Relaxed structures from a DFT study of gaseous CFCl; name: chlorofluoromethylene

They can include metastable forms and fragments. An ion may have rearranged or come apart. Learned potentials proposed many of the starting structures.

The neutral form of CFCl (1 C, 1 Cl and 1 F atoms, singlet), relaxed in ωB97X-D3(BJ):
3
pbc="F F F"
C -0.538 0.3 -0.003
F 0.216 0.482 -1.043
Cl 0.322 -0.782 1.046

The cation of CFCl (1 C, 1 Cl and 1 F atoms, charge +1, doublet), relaxed in ωB97X-D3(BJ):
3
pbc="F F F"
C -0.362 0.204 0.024
F 0.045 0.6 -1.066
Cl 0.317 -0.804 1.042

The anion of CFCl (1 C, 1 Cl and 1 F atoms, charge -1, doublet), relaxed in ωB97X-D3(BJ):
3
pbc="F F F"
C -0.643 0.334 -0.017
F 0.209 0.524 -1.107
Cl 0.434 -0.858 1.125
